Relaxed point defects in Ca3AuSn3 (Imm2)

Each is one defect in a periodic cell, named by the atoms that it adds and removes. Nearby atoms may have rearranged, and its site needn't be the most stable one. Unless it was free, the lattice is the bulk crystal's, which may come from another functional.

One Sn vacancy (Au8Ca24Sn23), relaxed in r2SCAN:
55
Lattice="9.2658 0 0 -13.8987 -8.9001 0 -27.7974 -17.8003 -19.7285" pbc="T T T"
Sn -34.747 -22.25 -18.375
Sn -30.114 -22.25 -18.375
Sn -25.473 -17.8 -18.4
Sn -20.856 -17.8 -18.4
Sn -30.12 -20.01 -16.556
Sn -25.474 -20.01 -16.556
Sn -20.855 -15.59 -16.556
Sn -16.209 -15.59 -16.556
Ca -27.797 -17.8 -15.958
Ca -23.165 -17.8 -15.953
Ca -32.43 -22.295 -15.938
Ca -27.797 -22.206 -15.938
Ca -30.256 -20.115 -13.286
Ca -25.339 -20.115 -13.286
Ca -20.99 -15.485 -13.286
Ca -16.074 -15.485 -13.286
Sn -23.165 -17.8 -12.612
Sn -18.532 -13.652 -12.537
Sn -13.899 -13.049 -12.537
Au -27.797 -19.196 -11.625
Au -18.532 -16.404 -11.625
Au -23.165 -15.439 -11.168
Au -9.266 -11.262 -11.168
Ca -20.848 -13.35 -9.798
Ca -16.215 -13.35 -9.798
Ca -11.491 -8.9 -9.823
Ca -7.041 -8.9 -9.823
Sn -18.532 -15.649 -8.831
Sn -13.899 -11.051 -8.831
Sn -23.165 -15.583 -8.528
Sn -9.266 -11.117 -8.528
Sn -18.532 -13.417 -6.865
Sn -13.899 -13.283 -6.865
Sn -13.899 -8.9 -6.856
Sn -9.266 -8.9 -6.701
Ca -16.179 -11.119 -6.19
Ca -11.618 -11.119 -6.19
Ca -6.913 -6.681 -6.19
Ca -2.352 -6.681 -6.19
Ca -13.899 -8.9 -3.517
Ca -4.633 -4.454 -3.497
Ca 0 -4.446 -3.497
Ca -9.266 -8.9 -3.446
Sn -16.214 -11.134 -2.85
Sn -11.584 -11.134 -2.85
Sn -6.948 -6.666 -2.85
Sn -2.318 -6.666 -2.85
Au -11.592 -8.9 -1.312
Au -6.939 -8.9 -1.312
Au -6.949 -4.45 -1.287
Au -2.316 -4.45 -1.287
Ca -9.266 -6.663 -0.09
Ca -4.633 -6.674 -0.094
Ca 0 -2.226 -0.094
Ca 4.633 -2.237 -0.09
